Relaxed surfaces of Y6C2N (C2/m)

Miller indices refer to the conventional cell with roughly a = 15.9 Å, b = 3.6 Å, c = 7.3 Å, beta = 105.3°. A slab's termination, or an adsorbate's site, needn't be the most stable one. Unless it was free, the lattice is the bulk crystal's, which may come from another functional.

A (20-1) slab (4 C, 2 N and 12 Y atoms, net moment 7.5 μB), relaxed in r2SCAN+D4:
18
Lattice="3.5722 0 0 1.7861 9.25 0 0 0 24.0423" pbc="T T F"
Y 3.572 8.215 7.641
Y 3.572 2.101 7.664
Y 1.786 5.12 7.691
C 1.786 1.075 8.978
N 3.572 4.114 9.017
C 1.786 7.163 8.975
Y 3.572 0.013 10.335
Y 1.786 3.098 10.332
Y 3.572 6.157 10.341
Y 1.786 1.023 13.711
Y 3.572 4.109 13.707
Y 1.786 7.214 13.701
N 3.572 0.007 15.025
C 1.786 3.047 15.064
C 3.572 6.209 15.067
Y 3.572 2.02 16.378
Y 1.786 5.156 16.401
Y 3.572 8.251 16.351

A (11-2) slab (8 C, 4 N and 24 Y atoms, net moment 2.8 μB), relaxed in r2SCAN+D4:
36
Lattice="8.1229 0 0 3.4606 9.6196 0 0 0 23.1801" pbc="T T F"
Y 5.85 0.849 7.732
Y 4.269 4.074 7.679
Y 2.713 7.313 7.776
C 6.477 3.113 7.914
Y 7.232 5.499 7.889
C 4.876 6.385 7.893
Y 5.65 8.737 7.913
Y 8.787 2.296 7.967
N 11.451 9.581 7.97
Y 0.015 0.04 10.32
N 8.873 2.358 10.32
Y 6.58 3.211 10.294
C 7.355 5.535 10.32
Y 5.022 6.417 10.282
C 5.747 8.796 10.297
Y 3.056 1.521 10.368
Y 9.637 4.683 10.38
Y 8.086 7.912 10.377
Y 8.965 2.429 12.801
Y 7.423 5.591 12.812
Y 5.854 8.819 12.803
Y 5.457 0.695 12.898
C 3.125 1.576 12.86
Y 3.899 3.901 12.886
N 9.729 4.753 12.861
Y 10.464 7.071 12.86
C 8.193 7.935 12.884
Y 9.815 4.815 15.213
N 10.611 7.15 15.21
C 5.603 0.727 15.287
Y 3.247 1.613 15.291
C 4.002 3.999 15.266
Y 8.29 7.993 15.267
Y 4.629 6.263 15.448
Y 11.226 9.418 15.404
Y 6.21 3.037 15.501

A (111) slab (8 C, 4 N and 24 Y atoms, net moment 7.5 μB), relaxed in r2SCAN+D4:
36
Lattice="8.1229 0 0 1.1043 8.063 0 0 0 26.0447" pbc="T T F"
Y 2.683 4.724 7.711
Y 5.029 2.011 7.757
Y 8.422 7.417 7.79
C 2.461 6.94 8.526
N 7.127 1.54 8.602
C 4.866 4.203 8.555
Y 1.402 1.276 9.188
Y 7.215 3.931 9.231
Y 4.884 6.641 9.184
Y 6.523 1.022 10.803
Y 4.202 3.677 10.772
Y 1.852 6.369 10.763
C 0.713 0.694 11.476
N 6.517 3.358 11.507
C 4.221 6.019 11.511
Y 3.057 0.328 12.258
Y 0.697 3.021 12.261
Y 6.502 5.677 12.259
Y 0.034 0.06 13.786
Y 5.816 2.774 13.786
Y 3.498 5.43 13.784
C 8.097 2.431 14.534
N 5.802 5.093 14.537
C 3.482 7.757 14.569
Y 5.796 7.428 15.242
Y 2.344 2.082 15.282
Y 8.117 4.773 15.272
Y 5.103 4.52 16.814
Y 7.434 1.81 16.861
Y 2.793 7.175 16.856
N 5.192 6.91 17.443
C 1.734 1.51 17.519
C 7.452 4.248 17.49
Y 3.897 1.033 18.255
Y 1.513 3.727 18.333
Y 7.29 6.439 18.288

A (100) slab (4 C, 2 N and 12 Y atoms, net moment 1.1 μB), relaxed in r2SCAN+D4 with the first 6 atoms held:
18
Lattice="3.5722 0 0 0 7.3124 0 0 0 28.2346" pbc="T T F"
Y 0 6.999 12.749
C 1.786 1.399 12.866
Y 0 3.077 12.944
Y 1.786 1.444 15.291
N 0 3.114 15.376
Y 1.786 4.784 15.461
Y 0 3.571 7.743
N 1.786 5.074 7.833
Y 0 6.788 7.885
Y 1.786 5.2 10.247
C 0 6.907 10.232
Y 1.786 1.307 10.325
Y 0 3.158 17.837
C 1.786 4.859 17.894
Y 0 6.596 17.933
Y 1.786 5.018 20.341
C 0 6.727 20.321
Y 1.786 0.977 20.561

A (30-1) slab (10 C, 5 N and 30 Y atoms, net moment 15.3 μB), relaxed in r2SCAN+D4:
45
Lattice="3.5722 0 0 0 23.4138 0 0 0 28.4825" pbc="T T F"
Y 0 21.693 7.906
Y 1.786 1.188 8.56
C 1.786 20.414 8.99
Y 0 4.231 9.249
N 0 23.311 9.62
Y 0 19.022 9.782
Y 1.786 7.283 10.022
C 1.786 2.882 10.295
Y 1.786 22.025 10.712
Y 0 10.228 10.757
C 0 5.972 11.055
Y 0 1.599 11.391
Y 1.786 13.298 11.482
N 1.786 8.93 11.805
Y 1.786 4.613 12.117
Y 0 16.323 12.376
C 0 11.908 12.488
Y 0 7.623 12.845
Y 1.786 19.224 13.253
C 1.786 14.964 13.353
Y 1.786 10.595 13.574
Y 0 22.178 14.133
N 0 17.874 14.241
Y 0 13.57 14.349
Y 1.786 1.739 14.908
C 1.786 20.784 15.13
Y 1.786 16.523 15.229
Y 0 4.711 15.637
C 0 0.426 15.994
Y 0 19.425 16.107
Y 1.786 7.72 16.366
N 1.786 3.404 16.677
Y 1.786 22.45 17.001
Y 0 10.734 17.092
C 0 6.362 17.428
Y 0 2.106 17.726
Y 1.786 13.722 17.77
C 1.786 9.452 18.187
Y 1.786 5.051 18.46
Y 0 16.726 18.701
N 0 12.437 18.862
Y 0 8.103 19.233
C 1.786 15.334 19.493
Y 1.786 11.146 19.922
Y 0 14.055 20.577

A (511) slab (10 C, 5 N and 30 Y atoms, net moment 9.3 μB), relaxed in r2SCAN+D4:
45
Lattice="8.1383 0 0 2.0337 11.7647 0 0 0 27.3586" pbc="T T F"
Y 2.638 7.313 7.863
Y 6.532 5.936 8.619
C 8.754 6.617 8.554
Y 5.071 9.425 9.121
N 2.938 8.665 9.647
Y 1.203 4.855 9.889
Y 8.708 8.19 10.204
Y 5.307 0.095 10.305
C 6.991 4.356 10.337
Y 4.764 3.558 10.608
C 5.225 10.948 10.852
Y 3.556 7.031 11.258
Y 2.894 10.38 11.333
Y 7.715 2.483 11.735
N 1.257 6.417 11.756
C 5.4 1.751 12.074
Y 7.101 5.781 12.223
Y 5.915 9.398 12.535
Y 3.095 0.98 12.601
C 3.569 8.683 13.014
Y 1.985 4.699 13.282
Y 9.42 7.992 13.631
Y 6.181 0.018 13.728
N 7.801 4.005 13.679
Y 5.478 3.311 14.077
C 5.927 11.091 14.344
Y 4.368 7.03 14.757
Y 3.581 10.377 14.824
Y 8.5 2.229 15.135
C 2.063 6.259 15.284
N 6.206 1.593 15.603
Y 7.886 5.527 15.624
Y 6.603 9.395 16.025
Y 3.906 0.979 16.1
C 4.271 8.827 16.506
Y 2.699 4.452 16.751
C 8.61 3.654 17.022
Y 2.156 7.915 17.054
Y 8.926 11.584 17.155
Y 6.26 3.155 17.469
N 6.559 11.11 17.712
Y 4.426 10.349 18.238
Y 0.931 2.074 18.74
C 6.847 1.393 18.805
Y 4.825 0.697 19.496

A (312) slab (10 C, 5 N and 30 Y atoms, net moment 8.2 μB), relaxed in r2SCAN+D4:
45
Lattice="9.5656 0 0 -2.3972 9.9381 0 0 0 25.166" pbc="T T F"
Y 9.075 0.163 7.633
Y 7.631 4.439 7.669
C 8.382 2.302 7.996
Y 4.247 4.281 8.21
Y 2.894 8.343 8.349
N 3.643 6.348 8.721
Y -0.435 7.913 9.057
C 1.225 0.219 9.216
Y 0.697 2.697 9.259
C 6.165 4.375 9.577
Y 6.902 1.956 9.736
Y 5.589 6.773 9.844
N 1.554 8.312 10.309
Y 3.24 0.723 10.437
Y 2.271 5.982 10.5
Y 8.182 4.77 11.201
Y 0.009 0.048 11.272
C 8.89 2.407 11.295
Y 4.91 4.056 11.785
C 4.237 6.441 11.908
Y 3.499 8.807 11.881
Y 0.256 8.074 12.478
N 1.958 0.488 12.583
Y 1.263 2.841 12.688
Y 7.586 2.107 13.285
C 6.848 4.474 13.258
Y 6.174 6.858 13.381
Y 3.907 0.929 13.894
C 2.194 8.508 13.871
Y 2.902 6.145 13.965
Y 0.677 0.253 14.729
Y -0.752 4.933 14.666
N -0.035 2.602 14.857
Y 5.496 4.141 15.322
Y 4.183 8.958 15.43
C 4.92 6.54 15.589
Y 0.822 8.218 15.907
C 2.691 0.757 15.95
Y 1.954 3.002 16.109
N 7.442 4.567 16.445
Y 8.191 2.572 16.817
Y 6.838 6.634 16.956
C 2.702 8.613 17.17
Y 4.407 0.813 17.533
Y 3.453 6.475 17.497

A (40-1) slab (6 C, 3 N and 18 Y atoms, net moment 8 μB), relaxed in r2SCAN+D4:
27
Lattice="3.5722 0 0 1.7861 14.6723 0 0 0 27.0304" pbc="T T F"
Y 1.786 13.25 7.853
C 3.572 11.819 8.734
Y 1.786 1.361 8.921
Y 1.786 10.328 9.31
N 1.786 14.601 9.782
Y 3.572 4.309 10.09
Y 3.572 13.157 10.675
C 1.786 2.78 10.882
Y 1.786 7.178 11.432
Y 3.572 1.339 11.776
C 3.572 5.685 12.196
Y 3.572 9.919 12.748
Y 1.786 4.156 12.968
N 1.786 8.43 13.515
Y 1.786 12.704 14.062
Y 3.572 6.941 14.283
C 3.572 11.174 14.835
Y 1.786 0.848 15.255
Y 1.786 9.682 15.598
C 1.786 14.079 16.149
Y 3.572 3.702 16.355
Y 3.572 12.551 16.94
N 1.786 2.259 17.249
Y 1.786 6.531 17.721
Y 3.572 0.827 18.109
C 3.572 5.04 18.296
Y 1.786 3.609 19.177

A (60-1) slab (8 C, 4 N and 24 Y atoms, net moment 7.9 μB), relaxed in r2SCAN+D4:
36
Lattice="3.5722 0 0 1.7861 21.2588 0 0 0 27.6976" pbc="T T F"
Y 1.786 20.085 7.898
C 3.572 18.542 8.552
Y 1.786 16.977 8.9
Y 1.786 1.414 9.377
N 1.786 21.125 10.008
Y 1.786 13.483 10.437
Y 3.572 19.56 10.675
Y 3.572 4.141 10.979
C 3.572 11.896 11.025
Y 1.786 10.304 11.236
C 1.786 2.516 11.531
Y 3.572 0.951 12.193
Y 3.572 15.977 12.16
N 1.786 14.368 12.661
Y 1.786 6.782 12.752
Y 3.572 12.771 13.21
C 3.572 5.188 13.274
Y 1.786 3.549 13.799
Y 1.786 18.497 13.899
C 3.572 16.859 14.424
Y 3.572 9.275 14.488
Y 1.786 15.265 14.945
N 1.786 7.679 15.037
Y 3.572 6.069 15.537
Y 3.572 21.096 15.504
C 1.786 19.53 16.166
Y 1.786 11.742 16.462
C 3.572 10.15 16.673
Y 3.572 17.906 16.718
Y 3.572 2.486 17.022
Y 1.786 8.563 17.261
N 1.786 0.921 17.69
Y 1.786 20.632 18.32
Y 1.786 5.069 18.797
C 3.572 3.504 19.146
Y 1.786 1.961 19.8

A (100) slab (4 C, 2 N and 12 Y atoms, net moment 1.3 μB), relaxed in r2SCAN+D4:
18
Lattice="3.5722 0 0 0 7.3124 0 0 0 28.1949" pbc="T T F"
Y 0 6.991 7.693
C 1.786 1.256 7.934
Y 0 2.97 7.906
Y 1.786 1.392 10.274
N 0 3.074 10.272
Y 1.786 4.779 10.34
Y 0 3.158 12.726
C 1.786 4.829 12.775
Y 0 6.544 12.906
Y 1.786 4.898 15.289
C 0 6.612 15.42
Y 1.786 0.971 15.469
N 1.786 1.055 17.923
Y 0 2.737 17.921
Y 0 6.663 17.855
Y 1.786 1.159 20.289
C 0 2.873 20.261
Y 1.786 4.451 20.502

A (20-3) slab (10 C, 5 N and 30 Y atoms, net moment 8 μB), relaxed in r2SCAN+D4:
45
Lattice="3.5722 0 0 1.7861 22.9454 0 0 0 31.6567" pbc="T T F"
Y 1.786 10.492 7.879
Y 3.572 7.744 9.308
C 3.572 10.08 9.316
Y 3.572 17.955 10.291
Y 1.786 5.11 10.841
N 1.786 7.581 10.959
Y 1.786 10.022 11.074
C 1.786 17.582 11.737
Y 1.786 15.26 11.797
Y 3.572 2.392 12.428
C 3.572 4.944 12.503
Y 3.572 7.372 12.622
Y 3.572 12.686 13.402
N 3.572 15.131 13.429
Y 3.572 17.614 13.501
C 1.786 2.207 14.091
Y 3.572 22.698 14.139
Y 1.786 4.719 14.208
Y 1.786 10 14.909
C 1.786 12.534 15.054
Y 1.786 14.976 15.134
Y 3.572 2.095 15.784
N 1.786 22.622 15.828
Y 1.786 20.204 15.872
Y 3.572 7.322 16.523
C 3.572 9.764 16.603
Y 3.572 12.299 16.748
Y 3.572 17.579 17.448
Y 3.572 22.546 17.517
C 3.572 20.092 17.566
Y 1.786 4.684 18.155
N 1.786 7.167 18.228
Y 1.786 9.612 18.254
Y 1.786 14.927 19.034
C 1.786 17.354 19.153
Y 1.786 19.906 19.228
C 3.572 4.716 19.92
Y 3.572 7.038 19.86
Y 3.572 12.276 20.582
N 3.572 14.717 20.697
Y 3.572 17.188 20.815
Y 1.786 4.344 21.365
C 1.786 12.219 22.341
Y 1.786 14.555 22.349
Y 3.572 11.807 23.777

A (71-1) slab (12 C, 6 N and 36 Y atoms, net moment 7.1 μB), relaxed in r2SCAN+D4:
54
Lattice="8.1383 0 0 0.7644 12.8347 0 0 0 28.7432" pbc="T T F"
Y 8.378 11.075 8.395
Y 1.502 1.171 8.654
Y 7.464 7.525 8.948
C 0.704 3.143 9.42
Y 6.697 3.944 9.621
N 8.889 12.771 9.736
C 7.973 9.514 10.045
Y 1.61 5.125 10.079
Y 5.938 0.672 10.238
C 7.447 5.981 10.729
Y 5.783 10.099 10.749
Y 0.65 1.984 11.421
Y 5.074 6.586 11.454
Y 0.779 11.304 11.54
N 6.515 2.6 11.563
Y 4.269 3.246 12.11
Y 8.114 7.945 12.121
C 6.584 12.03 12.053
C 5.76 8.537 12.69
Y 4.248 12.644 12.731
Y 7.294 4.571 12.895
N 5.008 5.157 13.417
Y 3.484 9.179 13.373
Y 6.485 1.102 13.557
C 4.211 1.788 14.045
Y 2.701 5.806 14.018
Y 6.534 10.493 14.035
Y 1.903 2.402 14.708
Y 5.736 7.089 14.725
C 4.226 11.106 14.698
Y 1.952 11.792 15.186
N 3.429 7.738 15.326
Y 4.953 3.715 15.37
Y 1.143 8.323 15.848
Y 4.189 0.251 16.012
C 2.677 4.357 16.053
Y 0.323 4.95 16.622
Y 4.168 9.649 16.633
C 1.853 0.865 16.69
Y 7.658 1.59 17.203
N 1.922 10.295 17.18
Y 3.363 6.308 17.29
Y 7.787 10.91 17.322
Y 2.654 2.796 17.994
C 0.99 6.913 18.014
Y 2.499 12.222 18.505
C 0.464 3.381 18.699
Y 6.827 7.769 18.664
N 7.686 0.123 19.007
Y 1.74 8.95 19.123
C 7.733 9.752 19.323
Y 0.973 5.37 19.796
Y 6.935 11.723 20.089
Y 8.198 1.82 20.348

A (001) slab (8 C, 4 N and 24 Y atoms, net moment 7 μB), relaxed in r2SCAN+D4:
36
Lattice="7.1443 0 0 1.7861 7.9241 0 0 0 29.4024" pbc="T T F"
N 1.79 7.699 8.124
Y 1.795 5.58 8.338
Y 5.339 5.348 8.433
Y 1.751 0.387 9.14
Y 5.397 0.386 9.133
C 3.619 5.897 9.898
C 7.103 5.883 9.887
Y 3.572 3.518 10.731
Y 7.149 3.525 10.736
Y 1.787 6.304 11.602
Y 5.362 6.301 11.619
C 1.786 3.92 12.387
C 5.36 3.906 12.395
Y 1.786 1.574 13.066
Y 5.359 1.57 13.07
Y 3.576 4.283 14.025
Y 7.143 4.28 14.029
N 3.565 1.936 14.701
N 7.151 1.938 14.702
Y 1.782 7.515 15.377
Y 5.36 7.518 15.373
Y 1.786 2.3 16.336
Y 5.357 2.304 16.332
C 3.573 7.878 17.015
C 7.142 7.893 17.008
Y 3.571 5.495 17.8
Y 7.141 5.497 17.783
Y 3.567 0.349 18.666
Y 7.145 0.356 18.671
C 1.739 5.901 19.504
C 5.399 5.916 19.516
Y 1.821 3.487 20.263
Y 5.319 3.488 20.269
Y 7.164 6.45 20.969
Y 3.563 6.218 21.065
N 3.568 4.099 21.278

A (80-1) slab (12 C, 6 N and 36 Y atoms, net moment 7.5 μB), relaxed in r2SCAN+D4:
54
Lattice="3.5722 0 0 1.7861 28.2053 0 0 0 29.8674" pbc="T T F"
Y 1.786 27.148 7.776
C 3.572 25.559 8.299
Y 1.786 23.964 8.547
Y 1.786 1.41 9.495
Y 1.786 20.259 9.845
N 1.786 28.032 9.96
C 3.572 18.641 10.366
Y 3.572 26.4 10.497
Y 1.786 17.049 10.553
Y 3.572 3.988 11.368
C 1.786 2.336 11.729
Y 3.572 22.665 11.674
Y 1.786 13.437 11.803
N 1.786 21.018 12.111
C 3.572 11.781 12.229
Y 3.572 0.699 12.261
Y 1.786 10.193 12.277
Y 3.572 19.414 12.579
Y 1.786 6.453 13.407
Y 1.786 25.119 13.554
C 3.572 4.828 13.751
Y 3.572 15.74 13.756
C 3.572 23.442 13.973
Y 1.786 3.13 14.121
N 1.786 14.089 14.109
Y 1.786 21.827 14.434
Y 3.572 12.445 14.484
Y 3.572 8.771 15.383
Y 3.572 27.593 15.433
Y 1.786 18.086 15.746
N 1.786 7.127 15.759
C 1.786 25.979 15.895
Y 3.572 5.475 16.112
C 3.572 16.388 16.117
Y 3.572 24.302 16.314
Y 1.786 14.762 16.461
Y 3.572 1.802 17.289
C 3.572 9.434 17.639
Y 1.786 11.023 17.59
Y 3.572 20.517 17.606
N 1.786 0.198 17.757
Y 1.786 7.779 18.064
C 1.786 18.879 18.139
Y 1.786 26.756 18.193
Y 3.572 17.228 18.499
Y 1.786 4.167 19.315
Y 1.786 23.021 19.37
C 3.572 2.574 19.502
N 3.572 21.389 19.908
Y 1.786 0.957 20.022
Y 1.786 19.806 20.372
Y 3.572 25.457 21.32
C 1.786 23.862 21.569
Y 3.572 22.273 22.091

A (31-1) slab (8 C, 4 N and 24 Y atoms, net moment 5 μB), relaxed in r2SCAN+D4 with the first 17 atoms held:
36
Lattice="8.1383 0 0 3.9003 8.5756 0 0 0 27.977" pbc="T T F"
N 6.57 1.457 11.6
Y 9.65 4.481 11.747
Y 4.286 1.777 12.415
C 7.328 4.764 12.561
Y 10.437 7.858 12.689
Y 5.036 5.089 13.37
C 8.145 8.183 13.498
Y 7.287 2.594 13.644
Y 5.823 8.466 14.311
N 5.002 2.914 14.459
Y 8.082 5.938 14.607
Y 2.718 3.234 15.275
C 5.76 6.221 15.421
Y 4.969 0.74 15.549
Y 3.468 6.546 16.23
C 2.677 1.065 16.358
Y 5.719 4.051 16.504
Y 1.346 1.715 8.272
Y 8.898 5.372 8.654
N 8.184 0.166 9.154
Y 5.975 0.372 9.568
Y 4.018 6.588 9.636
C 8.843 3.311 9.763
C 9.818 6.694 10.419
Y 6.606 3.677 10.549
Y 0.694 1.168 11.143
Y 7.404 6.998 11.42
Y 8.476 1.36 16.879
Y 6.493 7.404 17.438
N 3.384 4.405 17.475
C 4.242 7.633 18.227
Y 9.162 4.556 18.323
Y 3.29 2.164 18.409
C 9.182 2.365 18.86
Y 4.257 5.596 19.263
Y 7.992 0.646 19.789

A (311) slab (8 C, 4 N and 24 Y atoms, net moment 7.8 μB), relaxed in r2SCAN+D4:
36
Lattice="8.1383 0 0 0.4658 9.5543 0 0 0 25.9472" pbc="T T F"
Y 2.122 0.07 7.761
Y 4.602 2.333 8.614
C 0.607 9.032 8.629
Y 6.504 8.402 8.75
N 2.453 1.709 9.284
Y 6.886 4.966 9.272
Y 0.085 1.348 9.924
C 4.768 4.17 10.008
Y 1.229 7.535 10.246
Y 2.431 3.721 10.579
C 6.996 6.933 10.671
Y 3.074 0.435 11.176
Y 4.691 6.31 11.325
N 1.243 9.468 11.807
Y 5.451 3.001 11.967
Y 7.077 8.89 12.294
C 3.089 2.412 12.565
Y 7.756 5.598 12.64
Y 0.809 1.869 13.307
C 5.476 5.055 13.382
Y 1.954 8.131 13.653
Y 3.114 4.466 13.98
N 7.788 7.553 14.14
Y 3.874 1.157 14.622
Y 5.491 7.032 14.771
C 1.568 0.534 15.276
Y 6.134 3.746 15.368
Y 7.801 9.487 15.701
C 3.797 3.297 15.939
Y 0.342 6.119 16.023
Y 1.679 2.501 16.675
N 6.112 5.758 16.663
Y 2.527 8.619 17.197
Y 3.963 5.134 17.333
C 8.423 7.989 17.319
Y 6.443 7.397 18.186

A (80-1) slab (12 C, 6 N and 36 Y atoms, net moment 9.3 μB), relaxed in r2SCAN+D4:
54
Lattice="3.5722 0 0 1.7861 28.2053 0 0 0 25.9665" pbc="T T F"
Y 1.786 24.993 7.747
Y 1.786 6.209 7.798
Y 3.572 15.506 7.788
N 1.786 13.852 8.245
C 3.572 23.354 8.213
C 3.572 4.583 8.261
Y 1.786 21.778 8.39
Y 1.786 2.994 8.458
Y 3.572 12.366 8.515
Y 3.572 8.633 9.626
Y 1.786 18.001 9.598
Y 3.572 27.475 9.654
N 1.786 6.992 10.007
C 3.572 16.332 9.974
C 1.786 25.833 10.037
Y 3.572 5.343 10.485
Y 1.786 14.69 10.496
Y 3.572 24.136 10.472
Y 3.572 1.595 11.629
Y 1.786 11.01 11.604
Y 3.572 20.419 11.609
C 3.572 9.308 11.943
C 1.786 18.763 11.989
N 3.572 28.151 11.992
Y 1.786 7.705 12.345
Y 3.572 17.115 12.373
Y 1.786 26.546 12.361
Y 1.786 3.953 13.593
Y 3.572 13.363 13.622
Y 1.786 22.727 13.605
C 3.572 2.305 13.977
C 1.786 11.76 14.024
N 3.572 21.122 13.975
Y 1.786 19.473 14.338
Y 1.786 0.649 14.358
Y 3.572 10.058 14.363
Y 3.572 6.377 15.47
Y 1.786 15.725 15.482
Y 3.572 25.137 15.494
C 1.786 23.44 15.93
C 1.786 4.736 15.993
N 3.572 14.076 15.96
Y 1.786 12.434 16.341
Y 3.572 21.798 16.312
Y 3.572 3.066 16.368
Y 1.786 8.702 17.452
Y 3.572 18.074 17.508
Y 1.786 27.495 17.577
N 3.572 7.216 17.722
C 1.786 16.485 17.705
C 3.572 25.919 17.754
Y 1.786 5.561 18.179
Y 3.572 14.858 18.169
Y 1.786 24.28 18.22

A (510) slab (10 C, 5 N and 30 Y atoms, net moment 7.9 μB), relaxed in r2SCAN+D4:
45
Lattice="7.3124 0 0 -2.0992 11.7531 0 0 0 28.2856" pbc="T T F"
Y 3.142 8.288 7.783
Y 5.257 10.928 8.531
C 1.817 6.957 8.978
Y 1.605 2.37 9.222
Y 0.016 5.611 9.471
N 3.561 9.693 9.47
Y 3.323 5.579 10.034
C 0.011 0.894 10.072
Y 1.638 8.531 10.608
C 1.469 4.119 10.812
Y 5 8.455 10.86
Y 3.339 11.458 11.084
Y -0.61 11.544 11.581
Y -0.281 2.735 11.903
N 3.234 7.132 11.869
Y 3.126 2.887 12.314
C 4.882 10.164 12.563
Y 1.47 5.776 12.813
Y 4.861 5.832 13.143
C 1.39 1.542 13.331
Y 3.179 8.763 13.661
Y -0.717 8.91 13.924
N 3.114 4.507 14.143
Y 6.945 0.103 14.362
Y 3.049 0.25 14.625
C 4.838 7.472 14.954
Y 1.367 3.181 15.143
Y 4.758 3.237 15.473
C -0.753 10.602 15.723
Y 3.102 6.126 15.972
N 2.994 1.881 16.417
Y -0.803 6.279 16.383
Y 4.739 9.222 16.704
Y 0.79 9.308 17.201
Y 1.228 0.558 17.426
C 4.76 4.894 17.473
Y 4.591 0.482 17.678
C -1.096 8.119 18.214
Y 2.905 3.434 18.251
Y 6.213 3.402 18.815
N 0.568 11.073 18.815
Y 4.624 6.644 19.064
C 4.411 2.056 19.307
Y -1.128 9.838 19.755
Y 3.086 0.725 20.503

A (20-1) slab (4 C, 2 N and 12 Y atoms, net moment 7.4 μB), relaxed in r2SCAN+rVV10:
18
Lattice="3.5701 0 0 1.785 9.2446 0 0 0 24.0409" pbc="T T F"
Y 3.57 8.214 7.648
Y 3.57 2.104 7.668
Y 1.785 5.12 7.695
C 1.785 1.077 8.983
N 3.57 4.115 9.019
C 1.785 7.163 8.98
Y 3.57 0.018 10.343
Y 1.785 3.101 10.336
Y 3.57 6.156 10.347
Y 1.785 1.018 13.705
Y 3.57 4.101 13.698
Y 1.785 7.207 13.694
N 3.57 0.004 15.022
C 1.785 3.041 15.058
C 3.57 6.201 15.061
Y 3.57 8.243 16.345
Y 3.57 2.014 16.373
Y 1.785 5.149 16.392

A (11-2) slab (8 C, 4 N and 24 Y atoms, net moment 2.8 μB), relaxed in r2SCAN+rVV10:
36
Lattice="8.1183 0 0 3.4587 9.6139 0 0 0 23.1741" pbc="T T F"
Y 5.846 0.847 7.731
Y 4.266 4.071 7.677
Y 2.711 7.309 7.776
C 6.474 3.111 7.914
Y 7.229 5.496 7.887
C 4.875 6.381 7.893
Y 5.646 8.733 7.91
Y 8.783 2.295 7.966
N 11.447 9.576 7.97
Y 0.014 0.04 10.319
N 8.868 2.357 10.318
Y 6.575 3.208 10.293
C 7.351 5.532 10.317
Y 5.019 6.412 10.281
C 5.744 8.791 10.294
Y 3.056 1.521 10.365
Y 9.633 4.68 10.378
Y 8.083 7.908 10.374
Y 8.958 2.427 12.796
Y 7.418 5.586 12.809
Y 5.849 8.813 12.8
Y 5.454 0.695 12.893
C 3.122 1.575 12.857
Y 3.898 3.899 12.881
N 9.724 4.75 12.856
Y 10.459 7.067 12.855
C 8.188 7.93 12.88
Y 9.808 4.813 15.208
N 10.604 7.145 15.204
C 5.598 0.726 15.281
Y 3.245 1.611 15.287
C 3.999 3.996 15.26
Y 8.286 7.988 15.264
Y 4.627 6.26 15.443
Y 11.221 9.412 15.399
Y 6.208 3.036 15.497

A (111) slab (8 C, 4 N and 24 Y atoms, net moment 7.4 μB), relaxed in r2SCAN+rVV10:
36
Lattice="8.1183 0 0 1.1037 8.0582 0 0 0 26.0384" pbc="T T F"
Y 2.686 4.725 7.707
Y 5.031 2.014 7.753
Y 8.421 7.417 7.786
C 2.464 6.94 8.525
N 7.127 1.543 8.601
C 4.868 4.204 8.554
Y 1.405 1.279 9.188
Y 7.215 3.931 9.233
Y 4.886 6.64 9.184
Y 6.519 1.022 10.8
Y 4.199 3.675 10.769
Y 1.851 6.365 10.76
C 0.713 0.694 11.473
N 6.514 3.356 11.505
C 4.22 6.016 11.509
Y 3.057 0.329 12.256
Y 0.699 3.021 12.259
Y 6.501 5.674 12.258
Y 0.032 0.059 13.782
Y 5.811 2.772 13.781
Y 3.495 5.425 13.779
C 8.092 2.43 14.53
N 5.798 5.09 14.534
C 3.48 7.752 14.565
Y 5.793 7.424 15.239
Y 2.343 2.081 15.279
Y 8.112 4.771 15.269
Y 5.096 4.515 16.806
Y 7.426 1.805 16.854
Y 2.788 7.167 16.851
N 5.184 6.903 17.438
C 1.729 1.506 17.513
C 7.444 4.242 17.484
Y 3.891 1.029 18.252
Y 1.508 3.721 18.331
Y 7.28 6.432 18.286

A (100) slab (4 C, 2 N and 12 Y atoms, net moment 1.1 μB), relaxed in r2SCAN+rVV10 with the first 6 atoms held:
18
Lattice="3.5701 0 0 0 7.3081 0 0 0 28.2253" pbc="T T F"
Y 0 6.993 12.745
C 1.785 1.398 12.862
Y 0 3.077 12.939
Y 1.785 1.442 15.287
N 0 3.112 15.37
Y 1.785 4.782 15.454
Y 0 3.568 7.741
N 1.785 5.07 7.835
Y 0 6.785 7.882
Y 1.785 5.197 10.246
C 0 6.901 10.23
Y 1.785 1.309 10.322
Y 0 3.154 17.83
C 1.785 4.855 17.887
Y 0 6.591 17.925
Y 1.785 5.013 20.335
C 0 6.721 20.312
Y 1.785 0.977 20.554

A (30-1) slab (10 C, 5 N and 30 Y atoms, net moment 15.2 μB), relaxed in r2SCAN+rVV10:
45
Lattice="3.5701 0 0 0 23.4 0 0 0 28.4785" pbc="T T F"
Y 0 21.678 7.907
Y 1.785 1.185 8.563
C 1.785 20.401 8.992
Y 0 4.227 9.251
N 0 23.296 9.621
Y 0 19.007 9.782
Y 1.785 7.279 10.022
C 1.785 2.88 10.295
Y 1.785 22.011 10.715
Y 0 10.221 10.756
C 0 5.968 11.053
Y 0 1.596 11.394
Y 1.785 13.291 11.479
N 1.785 8.926 11.802
Y 1.785 4.61 12.119
Y 0 16.315 12.374
C 0 11.902 12.484
Y 0 7.618 12.845
C 1.785 14.955 13.349
Y 1.785 19.213 13.251
Y 1.785 10.588 13.573
Y 0 22.165 14.13
N 0 17.863 14.239
Y 0 13.562 14.348
Y 1.785 1.739 14.906
C 1.785 20.772 15.129
Y 1.785 16.513 15.228
Y 0 4.708 15.633
C 0 0.424 15.995
Y 0 19.411 16.104
Y 1.785 7.717 16.36
N 1.785 3.401 16.676
Y 1.785 22.436 16.999
Y 0 10.73 17.085
C 0 6.359 17.425
Y 0 2.106 17.723
Y 1.785 13.715 17.763
C 1.785 9.447 18.183
Y 1.785 5.048 18.457
Y 0 16.72 18.696
N 0 12.431 18.858
Y 0 8.1 19.228
C 1.785 15.325 19.487
Y 1.785 11.142 19.915
Y 0 14.049 20.571
